Relaxed surfaces of Au30NiZnTl16P28As4 (Pm)

Miller indices refer to the conventional cell with roughly a = 6.0 Å, b = 11.3 Å, c = 26.6 Å, beta = 106.0°. A slab's termination, or an adsorbate's site, needn't be the most stable one. Unless it was free, the lattice is the bulk crystal's, which may come from another functional.

A (001) slab (4 As, 30 Au, 1 Ni, 28 P, 16 Tl and 1 Zn atoms), relaxed in r2SCAN with the first 58 atoms held:
80
Lattice="5.9648 0 0 0 11.3033 0 0 0 39.981" pbc="T T F"
Au 5.798 5.652 11.522
P 0.057 3.321 11.572
P 0.057 7.982 11.572
Au 2.269 2.837 12.217
Au 2.269 8.466 12.217
P 4.485 2.339 12.846
P 4.485 8.964 12.846
Au 4.685 0 12.929
Tl 1.548 0 13.684
Tl 2.118 5.652 13.769
P 5.101 3.319 14.736
Au 4.895 5.652 14.674
P 5.101 7.984 14.736
Au 1.352 2.83 15.36
Au 1.352 8.473 15.36
P 3.562 2.335 15.998
P 3.562 8.968 15.998
Au 3.769 0 16.062
Tl 0.618 0 16.858
Tl 1.177 5.652 16.966
Au 3.963 5.652 17.842
P 4.177 3.315 17.89
P 4.177 7.988 17.89
Au 0.429 2.82 18.515
Au 0.429 8.483 18.515
Au 2.856 0 19.184
P 2.644 2.334 19.152
P 2.644 8.969 19.152
Tl 5.654 0 20.045
Tl 0.27 5.652 20.129
P 3.259 3.317 21.046
Au 3.054 5.652 20.999
P 3.259 7.986 21.046
Au 5.471 2.825 21.686
Au 5.471 8.479 21.686
P 1.723 2.337 22.311
P 1.723 8.966 22.311
Au 1.928 0 22.372
Tl 4.733 0 23.239
Tl 5.317 5.652 23.293
Au 2.171 5.652 24.071
P 2.339 3.317 24.202
P 2.339 7.986 24.202
Au 4.558 2.819 24.808
Au 4.558 8.484 24.808
P 0.799 2.352 25.481
P 0.799 8.951 25.481
Au 0.994 0 25.585
Tl 3.798 0 26.419
Tl 4.323 5.652 26.441
P 1.369 3.391 27.362
P 1.369 7.913 27.362
Au 3.601 2.861 27.955
Au 3.601 8.443 27.955
Zn 0.848 5.652 28.078
P 5.824 2.362 28.622
P 5.824 8.941 28.622
Au 0.056 0 28.695
Tl 4.08 5.652 7.402
As 0.99 3.176 8.086
As 0.99 8.127 8.086
Au 0.852 5.652 8.423
Au 3.208 2.89 9.141
Au 3.208 8.414 9.141
P 5.459 2.367 9.667
P 5.459 8.936 9.667
Au 5.564 0 9.91
Tl 2.508 0 10.055
Tl 3.002 5.652 10.58
Tl 2.865 0 29.568
Tl 3.522 5.652 30.162
Ni 0.234 5.652 30.335
P 0.338 3.444 30.498
P 0.338 7.86 30.498
Au 2.572 2.84 31.042
Au 2.572 8.463 31.042
Au 5.001 0 31.683
As 4.818 2.482 32.031
As 4.818 8.821 32.031
Tl 1.775 0 32.703

A (001) slab (4 As, 30 Au, 1 Ni, 28 P, 16 Tl and 1 Zn atoms), relaxed in r2SCAN with the first 39 atoms held:
80
Lattice="5.9648 0 0 0 11.3033 0 0 0 39.981" pbc="T T F"
Tl 4.08 5.652 6.152
As 0.99 3.176 6.836
As 0.99 8.127 6.836
Au 0.852 5.652 7.173
Au 3.208 2.89 7.891
Au 3.208 8.414 7.891
P 5.459 2.367 8.417
P 5.459 8.936 8.417
Au 5.564 0 8.66
Tl 2.508 0 8.805
Tl 3.002 5.652 9.33
P 0.057 3.321 10.322
Au 5.798 5.652 10.272
P 0.057 7.982 10.322
Au 2.269 2.837 10.967
Au 2.269 8.466 10.967
P 4.485 2.339 11.596
P 4.485 8.964 11.596
Au 4.685 0 11.679
Tl 1.548 0 12.434
Tl 2.118 5.652 12.519
Au 4.895 5.652 13.424
P 5.101 3.319 13.486
P 5.101 7.984 13.486
Au 1.352 2.83 14.11
Au 1.352 8.473 14.11
P 3.562 2.335 14.748
P 3.562 8.968 14.748
Au 3.769 0 14.812
Tl 0.618 0 15.608
Tl 1.177 5.652 15.716
P 4.177 3.315 16.64
Au 3.963 5.652 16.592
P 4.177 7.988 16.64
Au 0.429 2.82 17.265
Au 0.429 8.483 17.265
Au 2.856 0 17.934
P 2.644 2.334 17.902
P 2.644 8.969 17.902
Tl 5.662 0 18.759
Tl 0.255 5.652 18.903
Au 3.048 5.652 19.742
P 3.257 3.317 19.794
P 3.257 7.986 19.794
Au 5.471 2.826 20.429
Au 5.471 8.477 20.429
Au 1.935 0 21.135
P 1.723 2.336 21.058
P 1.723 8.967 21.058
Tl 4.762 0 21.924
Tl 5.327 5.652 22.081
P 2.34 3.316 22.948
Au 2.179 5.652 22.86
P 2.34 7.987 22.948
Au 4.565 2.816 23.526
Au 4.565 8.487 23.526
P 0.799 2.354 24.22
P 0.799 8.95 24.22
Au 0.995 0 24.309
Tl 3.814 0 25.106
Tl 4.214 5.652 25.288
P 1.335 3.39 26.101
P 1.335 7.913 26.101
Au 3.579 2.887 26.683
Zn 0.799 5.652 26.743
Au 3.579 8.416 26.683
Au 0.007 0 27.436
P 5.792 2.381 27.386
P 5.792 8.923 27.386
Tl 2.839 0 28.263
Ni 0.239 5.652 29.049
Tl 3.51 5.652 28.952
P 0.327 3.451 29.25
P 0.327 7.852 29.25
Au 2.558 2.835 29.783
Au 2.558 8.468 29.783
Au 4.973 0 30.416
As 4.802 2.482 30.778
As 4.802 8.822 30.778
Tl 1.759 0 31.413

A (001) slab (4 As, 30 Au, 1 Ni, 28 P, 16 Tl and 1 Zn atoms), relaxed in r2SCAN with the first 41 atoms held:
80
Lattice="5.9648 0 0 0 11.3033 0 0 0 39.981" pbc="T T F"
Tl 1.775 0 6.028
As 4.818 2.482 6.7
As 4.818 8.821 6.7
Au 5.001 0 7.048
Au 2.572 2.84 7.689
Au 2.572 8.463 7.689
P 0.338 3.444 8.233
P 0.338 7.86 8.233
Ni 0.234 5.652 8.396
Tl 3.522 5.652 8.569
Tl 2.865 0 9.163
Au 0.056 0 10.036
P 5.824 2.362 10.109
P 5.824 8.941 10.109
Zn 0.848 5.652 10.653
Au 3.601 2.861 10.776
Au 3.601 8.443 10.776
P 1.369 3.391 11.369
P 1.369 7.913 11.369
Tl 3.798 0 12.312
Tl 4.323 5.652 12.29
Au 0.994 0 13.146
P 0.799 2.352 13.25
P 0.799 8.951 13.25
Au 4.558 2.819 13.923
Au 4.558 8.484 13.923
P 2.339 3.317 14.529
P 2.339 7.986 14.529
Au 2.171 5.652 14.66
Tl 5.317 5.652 15.438
Tl 4.733 0 15.492
Au 1.928 0 16.359
P 1.723 2.337 16.42
P 1.723 8.966 16.42
Au 5.471 2.825 17.045
Au 5.471 8.479 17.045
P 3.259 3.317 17.685
Au 3.054 5.652 17.732
P 3.259 7.986 17.685
Tl 0.27 5.652 18.602
Tl 5.654 0 18.686
Au 2.859 0 19.558
P 2.64 2.334 19.576
P 2.64 8.969 19.576
Au 0.424 2.819 20.212
Au 0.424 8.485 20.212
P 4.17 3.315 20.835
P 4.17 7.988 20.835
Au 3.952 5.652 20.885
Tl 1.155 5.652 21.746
Tl 0.624 0 21.941
Au 3.754 0 22.688
P 3.55 2.332 22.723
P 3.55 8.971 22.723
Au 1.338 2.822 23.352
Au 1.338 8.481 23.352
P 5.09 3.314 23.983
P 5.09 7.989 23.983
Au 4.896 5.652 24.057
Tl 2.1 5.652 24.919
Tl 1.61 0 25.265
Au 4.685 0 25.754
P 4.498 2.34 25.869
P 4.498 8.963 25.869
Au 2.269 2.818 26.466
Au 2.269 8.485 26.466
P 0.067 3.295 27.16
Au 5.849 5.652 27.18
P 0.067 8.008 27.16
Tl 3.035 5.652 28.102
Tl 2.502 0 28.821
Au 5.552 0 28.816
P 5.453 2.364 29.064
P 5.453 8.939 29.064
Au 3.203 2.902 29.578
Au 3.203 8.402 29.578
Au 0.854 5.652 30.28
As 0.986 3.181 30.639
As 0.986 8.122 30.639
Tl 4.076 5.652 31.299

A (001) slab with H added as an adsorbate (8 As, 60 Au, 1 H, 2 Ni, 56 P, 32 Tl and 2 Zn atoms), relaxed in r2SCAN with the first 78 atoms held:
161
Lattice="-11.9296 0 0 -5.9648 -11.3033 0 0 0 39.981" pbc="T T F"
Tl -13.815 -5.652 6.152
Tl -7.85 -5.652 6.152
As -10.94 -8.127 6.836
As -4.975 -8.127 6.836
As -10.94 -3.176 6.836
As -4.975 -3.176 6.836
Au -11.077 -5.652 7.173
Au -5.113 -5.652 7.173
Au -14.687 -8.414 7.891
Au -8.722 -8.414 7.891
Au -8.722 -2.89 7.891
Au -2.757 -2.89 7.891
P -12.435 -8.936 8.417
P -6.47 -8.936 8.417
P -12.435 -2.367 8.417
P -6.47 -2.367 8.417
Au -6.366 0 8.66
Au -0.401 0 8.66
Tl -9.422 0 8.805
Tl -3.457 0 8.805
Tl -14.893 -5.652 9.33
Tl -8.928 -5.652 9.33
P -11.873 -7.982 10.322
P -5.908 -7.982 10.322
Au -12.097 -5.652 10.272
Au -6.132 -5.652 10.272
P -11.873 -3.321 10.322
P -5.908 -3.321 10.322
Au -15.625 -8.466 10.967
Au -9.661 -8.466 10.967
Au -9.661 -2.837 10.967
Au -3.696 -2.837 10.967
P -13.41 -8.964 11.596
P -7.445 -8.964 11.596
P -7.445 -2.339 11.596
P -1.48 -2.339 11.596
Au -7.244 0 11.679
Au -1.28 0 11.679
Tl -10.382 0 12.434
Tl -4.417 0 12.434
Tl -9.812 -5.652 12.519
Tl -3.847 -5.652 12.519
Au -12.999 -5.652 13.424
Au -7.034 -5.652 13.424
P -12.793 -7.984 13.486
P -6.828 -7.984 13.486
P -12.793 -3.319 13.486
P -6.828 -3.319 13.486
Au -10.578 -8.473 14.11
Au -4.613 -8.473 14.11
Au -10.578 -2.83 14.11
Au -4.613 -2.83 14.11
P -14.332 -8.968 14.748
P -8.367 -8.968 14.748
P -8.367 -2.335 14.748
P -2.402 -2.335 14.748
Au -8.161 0 14.812
Au -2.196 0 14.812
Tl -11.311 0 15.608
Tl -5.347 0 15.608
Tl -10.752 -5.652 15.716
Tl -4.788 -5.652 15.716
P -13.717 -7.988 16.64
P -7.752 -7.988 16.64
Au -13.931 -5.652 16.592
Au -7.966 -5.652 16.592
P -7.752 -3.315 16.64
P -1.788 -3.315 16.64
Au -11.501 -8.483 17.265
Au -5.536 -8.483 17.265
Au -11.501 -2.82 17.265
Au -5.536 -2.82 17.265
P -15.251 -8.969 17.902
P -9.286 -8.969 17.902
P -9.286 -2.334 17.902
P -3.321 -2.334 17.902
Au -9.073 0 17.934
Au -3.108 0 17.934
Tl -12.242 -11.299 18.809
Tl -0.312 -0.004 18.809
Tl -11.675 -5.652 18.908
Tl -5.711 -5.652 18.912
P -14.634 -7.987 19.793
P -8.67 -7.988 19.793
Au -14.845 -5.652 19.763
Au -8.873 -5.652 19.751
P -8.67 -3.316 19.793
P -2.704 -3.316 19.793
Au -12.423 -8.477 20.441
Au -6.457 -8.478 20.43
Au -12.423 -2.826 20.441
Au -6.457 -2.825 20.43
Au -10.001 -11.301 21.123
P -16.169 -8.969 21.052
P -10.203 -8.965 21.059
P -10.203 -2.338 21.059
P -4.24 -2.334 21.052
Au -10.001 -0.002 21.123
Tl -13.179 -11.3 22.062
Tl -12.552 -5.652 22.096
Tl -6.605 -5.652 22.113
Tl -1.249 -0.004 22.062
Au -9.72 -5.652 22.846
Au -3.767 -5.652 22.835
P -15.544 -7.992 22.937
P -9.57 -7.987 22.945
P -9.57 -3.316 22.945
P -3.615 -3.311 22.937
Au -13.322 -8.482 23.534
Au -7.353 -8.492 23.545
Au -13.322 -2.821 23.534
Au -7.353 -2.811 23.545
P -5.151 -8.963 24.216
P -11.118 -8.932 24.221
P -11.118 -2.371 24.221
P -5.151 -2.341 24.216
Au -10.955 -11.288 24.33
Au -10.955 -0.016 24.33
Tl -13.686 -5.652 25.256
Tl -8.226 -11.299 25.384
Tl -7.651 -5.652 25.359
Tl -8.226 -0.004 25.384
P -10.559 -7.902 26.099
P -4.598 -7.916 26.079
P -10.559 -3.401 26.099
P -4.598 -3.388 26.079
Au -14.283 -8.417 26.68
Au -8.307 -8.415 26.684
Zn -11.207 -5.652 26.706
Au -8.307 -2.889 26.684
Au -2.354 -2.886 26.68
Zn -5.093 -5.652 26.815
Au -11.868 -11.299 27.391
P -12.063 -8.921 27.377
P -6.083 -8.926 27.373
P -12.063 -2.383 27.377
P -6.083 -2.377 27.373
Au -11.868 -0.005 27.391
Tl -9.246 -11.19 28.702
Tl -9.246 -0.113 28.702
Tl -14.436 -5.652 28.972
Ni -11.731 -5.652 29.032
Tl -8.176 -5.652 29.065
P -11.54 -7.832 29.224
P -5.527 -7.846 29.244
Ni -5.507 -5.652 29.16
P -11.54 -3.472 29.224
P -5.527 -3.457 29.244
Au -15.215 -8.49 29.776
Au -9.298 -8.377 29.753
Au -9.298 -2.926 29.753
Au -3.286 -2.814 29.776
Au -12.773 -11.282 30.371
Au -0.844 -0.021 30.371
H -5.756 -5.652 30.629
As -7.053 -8.819 30.73
As -7.053 -2.484 30.73
As -12.961 -8.828 30.788
As -12.961 -2.475 30.788
Tl -16.465 -10.156 31.919
Tl -4.535 -1.147 31.919

A (001) slab with H added as an adsorbate (8 As, 60 Au, 1 H, 2 Ni, 56 P, 32 Tl and 2 Zn atoms), relaxed in r2SCAN with the first 78 atoms held:
161
Lattice="-11.9296 0 0 -5.9648 -11.3033 0 0 0 39.981" pbc="T T F"
Tl -13.815 -5.652 6.152
Tl -7.85 -5.652 6.152
As -10.94 -8.127 6.836
As -4.975 -8.127 6.836
As -10.94 -3.176 6.836
As -4.975 -3.176 6.836
Au -11.077 -5.652 7.173
Au -5.113 -5.652 7.173
Au -14.687 -8.414 7.891
Au -8.722 -8.414 7.891
Au -8.722 -2.89 7.891
Au -2.757 -2.89 7.891
P -12.435 -8.936 8.417
P -6.47 -8.936 8.417
P -12.435 -2.367 8.417
P -6.47 -2.367 8.417
Au -6.366 0 8.66
Au -0.401 0 8.66
Tl -9.422 0 8.805
Tl -3.457 0 8.805
Tl -14.893 -5.652 9.33
Tl -8.928 -5.652 9.33
P -11.873 -7.982 10.322
P -5.908 -7.982 10.322
Au -12.097 -5.652 10.272
Au -6.132 -5.652 10.272
P -11.873 -3.321 10.322
P -5.908 -3.321 10.322
Au -15.625 -8.466 10.967
Au -9.661 -8.466 10.967
Au -9.661 -2.837 10.967
Au -3.696 -2.837 10.967
P -13.41 -8.964 11.596
P -7.445 -8.964 11.596
P -7.445 -2.339 11.596
P -1.48 -2.339 11.596
Au -7.244 0 11.679
Au -1.28 0 11.679
Tl -10.382 0 12.434
Tl -4.417 0 12.434
Tl -9.812 -5.652 12.519
Tl -3.847 -5.652 12.519
Au -12.999 -5.652 13.424
Au -7.034 -5.652 13.424
P -12.793 -7.984 13.486
P -6.828 -7.984 13.486
P -12.793 -3.319 13.486
P -6.828 -3.319 13.486
Au -10.578 -8.473 14.11
Au -4.613 -8.473 14.11
Au -10.578 -2.83 14.11
Au -4.613 -2.83 14.11
P -14.332 -8.968 14.748
P -8.367 -8.968 14.748
P -8.367 -2.335 14.748
P -2.402 -2.335 14.748
Au -8.161 0 14.812
Au -2.196 0 14.812
Tl -11.311 0 15.608
Tl -5.347 0 15.608
Tl -10.752 -5.652 15.716
Tl -4.788 -5.652 15.716
P -13.717 -7.988 16.64
P -7.752 -7.988 16.64
Au -13.931 -5.652 16.592
Au -7.966 -5.652 16.592
P -7.752 -3.315 16.64
P -1.788 -3.315 16.64
Au -11.501 -8.483 17.265
Au -5.536 -8.483 17.265
Au -11.501 -2.82 17.265
Au -5.536 -2.82 17.265
P -15.251 -8.969 17.902
P -9.286 -8.969 17.902
P -9.286 -2.334 17.902
P -3.321 -2.334 17.902
Au -9.073 0 17.934
Au -3.108 0 17.934
Tl -12.242 -11.296 18.817
Tl -0.306 -0.001 18.789
Tl -11.686 -5.654 18.921
Tl -5.726 -5.656 18.932
Au -14.845 -5.65 19.743
Au -8.879 -5.651 19.741
P -14.637 -7.987 19.791
P -8.672 -7.986 19.792
P -8.671 -3.316 19.793
P -2.709 -3.314 19.796
Au -12.426 -8.478 20.437
Au -6.461 -8.476 20.436
Au -12.426 -2.822 20.437
Au -6.46 -2.826 20.441
P -16.171 -8.965 21.055
P -10.206 -8.967 21.055
P -10.205 -2.337 21.055
P -4.243 -2.337 21.065
Au -10.002 0.001 21.141
Au -4.04 -0.001 21.145
Tl -7.192 -11.286 21.999
Tl -6.617 -5.65 22.143
Tl -12.584 -5.646 22.112
Tl -7.214 -0.019 22.065
Au -3.772 -5.648 22.844
P -15.543 -7.982 22.936
P -9.586 -7.993 22.939
Au -9.757 -5.654 22.864
P -9.589 -3.314 22.943
P -3.617 -3.315 22.952
Au -13.329 -8.488 23.538
Au -7.361 -8.477 23.539
Au -13.328 -2.809 23.546
Au -7.367 -2.832 23.553
P -11.129 -8.973 24.2
P -5.152 -8.929 24.215
P -5.163 -2.369 24.232
P -11.123 -2.329 24.206
Au -16.898 -11.281 24.294
Au -4.991 -0.018 24.318
Tl -2.209 -0.025 25.218
Tl -13.575 -5.657 25.333
Tl -14.173 -11.271 25.37
Tl -7.73 -5.646 25.363
P -10.538 -7.919 26.056
P -4.578 -7.902 26.093
P -10.543 -3.366 26.071
P -4.596 -3.389 26.112
Au -8.301 -8.446 26.639
Au -14.256 -8.398 26.68
Zn -5.151 -5.651 26.728
Zn -10.919 -5.644 26.676
Au -2.344 -2.905 26.696
Au -8.311 -2.841 26.684
Au -11.858 -11.285 27.417
P -12.032 -8.908 27.359
P -6.09 -8.934 27.352
P -12.05 -2.385 27.371
P -6.096 -2.357 27.393
Au -11.88 -0.007 27.372
Tl -9.102 -11.258 28.43
Tl -15.233 -11.258 28.648
Tl -14.114 -5.626 28.9
Tl -8.506 -5.679 28.973
Ni -5.822 -5.66 29.009
Ni -11.431 -5.643 28.991
P -11.402 -7.811 29.2
P -5.638 -7.832 29.213
P -11.491 -3.461 29.23
P -5.593 -3.492 29.226
Au -15.327 -8.324 29.711
Au -3.344 -2.936 29.743
Au -9.231 -8.521 29.807
Au -9.273 -2.84 29.817
Au -6.818 -0.107 30.434
Au -0.879 -0.016 30.395
As -13.049 -8.937 30.46
As -13.021 -2.529 30.738
As -7 -8.865 30.809
As -7.008 -2.552 30.831
Tl -4.169 -0.718 31.606
H -12.758 -8.36 31.827
Tl -10.464 -1.011 31.874

A (001) slab (8 As, 60 Au, 2 Ni, 56 P, 32 Tl and 2 Zn atoms), relaxed in r2SCAN with the first 78 atoms held:
160
Lattice="-11.9296 0 0 -5.9648 -11.3033 0 0 0 39.981" pbc="T T F"
Tl -13.815 -5.652 6.152
Tl -7.85 -5.652 6.152
As -10.94 -8.127 6.836
As -4.975 -8.127 6.836
As -10.94 -3.176 6.836
As -4.975 -3.176 6.836
Au -11.077 -5.652 7.173
Au -5.113 -5.652 7.173
Au -14.687 -8.414 7.891
Au -8.722 -8.414 7.891
Au -8.722 -2.89 7.891
Au -2.757 -2.89 7.891
P -12.435 -8.936 8.417
P -6.47 -8.936 8.417
P -12.435 -2.367 8.417
P -6.47 -2.367 8.417
Au -6.366 0 8.66
Au -0.401 0 8.66
Tl -9.422 0 8.805
Tl -3.457 0 8.805
Tl -14.893 -5.652 9.33
Tl -8.928 -5.652 9.33
P -11.873 -7.982 10.322
P -5.908 -7.982 10.322
Au -12.097 -5.652 10.272
Au -6.132 -5.652 10.272
P -11.873 -3.321 10.322
P -5.908 -3.321 10.322
Au -15.625 -8.466 10.967
Au -9.661 -8.466 10.967
Au -9.661 -2.837 10.967
Au -3.696 -2.837 10.967
P -13.41 -8.964 11.596
P -7.445 -8.964 11.596
P -7.445 -2.339 11.596
P -1.48 -2.339 11.596
Au -7.244 0 11.679
Au -1.28 0 11.679
Tl -10.382 0 12.434
Tl -4.417 0 12.434
Tl -9.812 -5.652 12.519
Tl -3.847 -5.652 12.519
Au -12.999 -5.652 13.424
Au -7.034 -5.652 13.424
P -12.793 -7.984 13.486
P -6.828 -7.984 13.486
P -12.793 -3.319 13.486
P -6.828 -3.319 13.486
Au -10.578 -8.473 14.11
Au -4.613 -8.473 14.11
Au -10.578 -2.83 14.11
Au -4.613 -2.83 14.11
P -14.332 -8.968 14.748
P -8.367 -8.968 14.748
P -8.367 -2.335 14.748
P -2.402 -2.335 14.748
Au -8.161 0 14.812
Au -2.196 0 14.812
Tl -11.311 0 15.608
Tl -5.347 0 15.608
Tl -10.752 -5.652 15.716
Tl -4.788 -5.652 15.716
P -13.717 -7.988 16.64
P -7.752 -7.988 16.64
Au -13.931 -5.652 16.592
Au -7.966 -5.652 16.592
P -7.752 -3.315 16.64
P -1.788 -3.315 16.64
Au -11.501 -8.483 17.265
Au -5.536 -8.483 17.265
Au -11.501 -2.82 17.265
Au -5.536 -2.82 17.265
P -15.251 -8.969 17.902
P -9.286 -8.969 17.902
P -9.286 -2.334 17.902
P -3.321 -2.334 17.902
Au -9.073 0 17.934
Au -3.108 0 17.934
Tl -6.275 0.001 18.806
Tl -0.31 -0.001 18.806
Tl -11.684 -5.652 18.918
Tl -5.719 -5.652 18.917
Au -14.845 -5.652 19.746
Au -8.879 -5.652 19.747
P -14.637 -7.988 19.793
P -8.672 -7.987 19.793
P -8.672 -3.316 19.793
P -2.707 -3.315 19.793
Au -12.425 -8.479 20.435
Au -6.46 -8.478 20.433
Au -12.425 -2.824 20.435
Au -6.46 -2.825 20.433
P -16.172 -8.968 21.056
P -10.206 -8.967 21.058
P -10.206 -2.337 21.058
P -4.242 -2.335 21.056
Au -10.005 -0.001 21.144
Au -4.04 0.001 21.144
Tl -7.209 0 22.046
Tl -1.244 0 22.046
Tl -12.572 -5.652 22.11
Tl -6.607 -5.652 22.115
P -15.546 -7.989 22.94
P -9.58 -7.988 22.943
Au -9.738 -5.652 22.851
Au -3.777 -5.652 22.858
P -9.58 -3.315 22.943
P -3.617 -3.314 22.94
Au -13.326 -8.483 23.54
Au -7.358 -8.487 23.538
Au -13.326 -2.821 23.54
Au -7.358 -2.816 23.538
P -5.155 -8.955 24.213
P -11.122 -8.944 24.217
P -11.122 -2.359 24.217
P -5.155 -2.348 24.213
Au -10.949 -11.298 24.308
Au -10.949 -0.006 24.308
Tl -14.179 -11.301 25.349
Tl -13.667 -5.652 25.313
Tl -7.679 -5.652 25.33
Tl -2.25 -0.002 25.349
P -10.556 -7.911 26.09
P -4.584 -7.919 26.084
P -10.556 -3.392 26.09
P -4.584 -3.385 26.084
Au -14.273 -8.418 26.691
Au -8.307 -8.417 26.676
Zn -11.085 -5.652 26.722
Zn -5.072 -5.652 26.716
Au -8.307 -2.887 26.676
Au -2.343 -2.885 26.691
Au -11.869 -11.3 27.397
P -12.053 -8.921 27.383
P -6.089 -8.926 27.367
P -12.053 -2.382 27.383
P -6.089 -2.377 27.367
Au -11.869 -0.003 27.397
Tl -9.211 -11.196 28.641
Tl -9.211 -0.107 28.641
Tl -14.307 -5.652 28.93
Tl -8.312 -5.652 28.932
Ni -11.635 -5.652 29.034
Ni -5.62 -5.652 29.026
P -11.524 -7.839 29.235
P -5.555 -7.848 29.225
P -11.524 -3.464 29.235
P -5.555 -3.455 29.225
Au -15.233 -8.445 29.755
Au -9.294 -8.408 29.777
Au -9.294 -2.896 29.777
Au -3.304 -2.859 29.755
Au -12.786 -11.282 30.379
Au -0.857 -0.022 30.379
As -12.985 -8.822 30.772
As -7.048 -8.813 30.751
As -12.985 -2.481 30.772
As -7.048 -2.491 30.751
Tl -16.392 -10.262 31.835
Tl -4.462 -1.041 31.835

A (001) slab with CO added as an adsorbate (8 As, 60 Au, 1 C, 2 Ni, 1 O, 56 P, 32 Tl and 2 Zn atoms), relaxed in r2SCAN with the first 78 atoms held:
162
Lattice="-11.9296 0 0 -5.9648 -11.3033 0 0 0 39.981" pbc="T T F"
Tl -13.815 -5.652 6.152
Tl -7.85 -5.652 6.152
As -10.94 -8.127 6.836
As -4.975 -8.127 6.836
As -10.94 -3.176 6.836
As -4.975 -3.176 6.836
Au -11.077 -5.652 7.173
Au -5.113 -5.652 7.173
Au -14.687 -8.414 7.891
Au -8.722 -8.414 7.891
Au -8.722 -2.89 7.891
Au -2.757 -2.89 7.891
P -12.435 -8.936 8.417
P -6.47 -8.936 8.417
P -12.435 -2.367 8.417
P -6.47 -2.367 8.417
Au -6.366 0 8.66
Au -0.401 0 8.66
Tl -9.422 0 8.805
Tl -3.457 0 8.805
Tl -14.893 -5.652 9.33
Tl -8.928 -5.652 9.33
P -11.873 -7.982 10.322
P -5.908 -7.982 10.322
Au -12.097 -5.652 10.272
Au -6.132 -5.652 10.272
P -11.873 -3.321 10.322
P -5.908 -3.321 10.322
Au -15.625 -8.466 10.967
Au -9.661 -8.466 10.967
Au -9.661 -2.837 10.967
Au -3.696 -2.837 10.967
P -13.41 -8.964 11.596
P -7.445 -8.964 11.596
P -7.445 -2.339 11.596
P -1.48 -2.339 11.596
Au -7.244 0 11.679
Au -1.28 0 11.679
Tl -10.382 0 12.434
Tl -4.417 0 12.434
Tl -9.812 -5.652 12.519
Tl -3.847 -5.652 12.519
Au -12.999 -5.652 13.424
Au -7.034 -5.652 13.424
P -12.793 -7.984 13.486
P -6.828 -7.984 13.486
P -12.793 -3.319 13.486
P -6.828 -3.319 13.486
Au -10.578 -8.473 14.11
Au -4.613 -8.473 14.11
Au -10.578 -2.83 14.11
Au -4.613 -2.83 14.11
P -14.332 -8.968 14.748
P -8.367 -8.968 14.748
P -8.367 -2.335 14.748
P -2.402 -2.335 14.748
Au -8.161 0 14.812
Au -2.196 0 14.812
Tl -11.311 0 15.608
Tl -5.347 0 15.608
Tl -10.752 -5.652 15.716
Tl -4.788 -5.652 15.716
P -13.717 -7.988 16.64
P -7.752 -7.988 16.64
Au -13.931 -5.652 16.592
Au -7.966 -5.652 16.592
P -7.752 -3.315 16.64
P -1.788 -3.315 16.64
Au -11.501 -8.483 17.265
Au -5.536 -8.483 17.265
Au -11.501 -2.82 17.265
Au -5.536 -2.82 17.265
P -15.251 -8.969 17.902
P -9.286 -8.969 17.902
P -9.286 -2.334 17.902
P -3.321 -2.334 17.902
Au -9.073 0 17.934
Au -3.108 0 17.934
Tl -12.241 -11.3 18.804
Tl -0.311 -0.003 18.802
Tl -11.684 -5.651 18.916
Tl -5.716 -5.651 18.91
Au -8.881 -5.651 19.748
P -14.639 -7.987 19.795
P -8.674 -7.987 19.793
Au -14.848 -5.651 19.756
P -8.674 -3.315 19.793
P -2.709 -3.314 19.795
Au -12.428 -8.481 20.439
Au -6.461 -8.475 20.433
Au -12.428 -2.82 20.439
Au -6.461 -2.826 20.433
Au -15.967 -11.3 21.13
P -16.173 -8.965 21.06
P -10.208 -8.968 21.055
P -10.207 -2.332 21.054
P -4.244 -2.336 21.06
Au -4.038 0 21.131
Tl -7.207 -11.28 22.043
Tl -7.208 -0.019 22.048
Tl -12.569 -5.65 22.103
Tl -6.607 -5.65 22.11
Au -3.758 -5.649 22.824
P -15.542 -7.98 22.941
P -9.587 -7.99 22.942
Au -9.749 -5.649 22.875
P -9.587 -3.308 22.942
P -3.611 -3.317 22.943
Au -13.327 -8.493 23.536
Au -7.362 -8.462 23.549
Au -13.326 -2.804 23.536
Au -7.362 -2.835 23.549
P -11.126 -8.97 24.206
P -5.158 -8.911 24.232
P -5.157 -2.385 24.232
P -11.125 -2.326 24.205
Au -16.922 -11.272 24.328
Au -4.992 -0.023 24.329
Tl -14.177 -11.262 25.332
Tl -13.61 -5.647 25.308
Tl -7.711 -5.646 25.329
Tl -2.245 -0.031 25.326
P -10.557 -7.914 26.066
P -4.611 -7.876 26.112
P -10.555 -3.378 26.067
P -4.61 -3.416 26.113
Au -14.288 -8.376 26.691
Au -8.317 -8.437 26.657
Zn -11.008 -5.646 26.682
Au -8.315 -2.854 26.66
Au -2.357 -2.917 26.69
Zn -5.252 -5.646 26.951
Au -11.88 -11.273 27.391
P -12.062 -8.895 27.374
P -6.103 -8.941 27.352
P -12.061 -2.396 27.373
P -6.101 -2.349 27.352
Au -11.88 -0.018 27.391
Tl -9.2 -11.21 28.598
Tl -9.203 -0.076 28.602
Tl -8.476 -5.643 28.935
Tl -14.188 -5.643 28.978
Ni -11.523 -5.644 29.005
P -5.578 -7.883 29.22
P -11.501 -7.832 29.229
P -11.5 -3.457 29.228
P -5.575 -3.405 29.22
Ni -5.681 -5.644 29.34
Au -15.239 -8.433 29.726
Au -3.306 -2.854 29.724
Au -9.292 -8.458 29.782
Au -9.291 -2.83 29.782
Au -12.79 -11.223 30.376
Au -0.862 -0.062 30.379
As -7.047 -8.87 30.749
As -7.046 -2.415 30.746
As -12.995 -8.768 30.765
As -12.992 -2.518 30.764
C -5.612 -5.642 31.109
Tl -16.369 -10.291 31.81
Tl -4.436 -0.993 31.808
O -5.495 -5.633 32.246
